Relaxed surfaces of LaBi2Te4I (P3m1)

Miller indices refer to the conventional cell with roughly a = 4.5 Å, c = 17.5 Å. A slab's termination, or an adsorbate's site, needn't be the most stable one. Unless it was free, the lattice is the bulk crystal's, which may come from another functional.

A (0001) slab (2 Bi, 1 I, 1 La and 4 Te atoms), relaxed in r2SCAN+rVV10 with the first 2 atoms held:
8
Lattice="4.4663 0 0 -2.2331 3.8679 0 0 0 30.0383" pbc="T T F"
Bi 0 2.579 13.525
Te 0 0 15.192
Te 0 2.579 7.838
Bi 0 0 9.505
Te 2.233 1.289 11.516
Te 0 2.579 18.457
La 0 0 20.146
I 2.233 1.289 22.251

A (11-20) slab (10 Bi, 5 I, 5 La and 20 Te atoms), relaxed in r2SCAN+rVV10 with the first 8 atoms held:
40
Lattice="7.7358 0 0 0 17.6906 0 0 0 24.5725" pbc="T T F"
La 3.868 0.007 12.286
I 1.289 2.089 12.286
Te 6.447 5.381 12.286
Bi 3.868 7.059 12.286
Te 1.289 9.053 12.286
Bi 6.447 11.086 12.286
Te 3.868 12.753 12.286
Te 6.447 15.997 12.286
Te 6.539 16.378 7.385
I 1.524 2.065 7.811
La 3.86 17.612 7.822
Te 6.435 5.467 7.87
Te 1.285 9.075 7.923
Te 3.874 12.695 7.895
Bi 4.028 7.024 8.077
Bi 6.288 11.14 8.077
Bi 0.083 7.116 9.945
Bi 2.471 11.069 9.948
La 7.718 17.664 9.893
I 5.119 1.984 9.954
Te 5.155 9.083 9.968
Te 2.616 15.953 10.021
Te 2.622 5.383 10.101
Te 7.674 12.799 10.098
Te 2.622 5.383 14.471
Te 7.674 12.799 14.474
I 5.119 1.984 14.618
Bi 0.083 7.116 14.627
Te 5.155 9.083 14.604
Bi 2.471 11.069 14.624
Te 2.616 15.953 14.551
La 7.718 17.664 14.68
Bi 4.028 7.024 16.495
Bi 6.288 11.14 16.496
Te 1.285 9.075 16.65
Te 6.435 5.467 16.702
Te 3.874 12.695 16.678
I 1.524 2.065 16.762
La 3.86 17.612 16.75
Te 6.539 16.378 17.187

A (0001) slab (2 Bi, 1 I, 1 La and 4 Te atoms), relaxed in r2SCAN+rVV10 with the first 2 atoms held:
8
Lattice="4.4663 0 0 -2.2331 3.8679 0 0 0 30.0874" pbc="T T F"
Te 0 2.579 14.895
Bi 0 0 16.573
Te 0 2.579 7.813
La 0 0 9.5
I 2.233 1.289 11.606
Te 2.233 1.289 18.575
Bi 0 2.579 20.587
Te 0 0 22.252

A (10-13) slab (8 Bi, 4 I, 4 La and 16 Te atoms), relaxed in r2SCAN+rVV10 with the first 8 atoms held:
32
Lattice="4.4663 0 0 2.2331 21.1566 0 0 0 28.1996" pbc="T T F"
La 2.233 12.677 13.766
I 4.466 15.125 13.83
Te 4.466 10.547 13.911
Te 4.466 6.421 14.288
Te 4.466 1.913 14.415
Bi 4.466 20.695 14.399
Bi 2.233 4.32 14.452
Te 2.233 18.585 14.557
Te 4.466 6.001 7.984
Te 4.466 1.522 8.111
Bi 2.234 3.805 8.187
Te 4.467 10.569 8.199
Bi 2.234 8.655 8.254
I 2.235 17.281 9.644
Te 2.235 13.08 10.639
La 4.469 15.225 10.659
Bi 4.466 1.362 11.011
Te 2.234 3.832 11.105
Bi 4.466 6.298 11.158
Te 2.233 8.377 11.198
Te 4.466 20.471 11.303
Te 2.236 8.118 16.816
La 4.469 10.191 17.105
I 2.239 12.696 17.121
Te 2.229 4.232 17.319
Bi 4.464 2.073 17.521
Bi 2.23 18.385 17.506
Te 4.464 21.04 17.572
Te 4.464 16.478 17.73
La 2.234 6.583 19.589
Te 4.467 4.577 20.341
I 4.468 9.059 20.286

A (10-12) slab (6 Bi, 3 I, 3 La and 12 Te atoms), relaxed in r2SCAN+rVV10 with the first 8 atoms held:
24
Lattice="4.4663 0 0 0 19.308 0 0 0 25.2085" pbc="T T F"
Te 2.233 10.135 11.364
Bi 0 8.091 11.877
Te 2.233 5.712 12.244
Bi 0 3.368 12.626
I 0 17.089 12.998
Te 2.233 1.314 13.135
La 2.233 14.666 13.345
Te 0 12.59 13.845
Te 0 11.73 8.064
Bi 2.233 9.842 8.44
I 2.233 18.656 8.729
Te 0 7.208 8.808
Bi 2.233 5.058 9.277
Te 0 2.915 9.631
La 0 16.666 9.866
Te 2.233 14.545 10.17
Te 0 8.597 14.855
Bi 2.233 6.473 15.214
Te 0 4.266 15.651
Bi 2.233 1.632 16.074
I 2.233 15.208 16.591
Te 0 19.084 16.6
La 0 12.635 16.957
Te 2.233 10.783 17.771
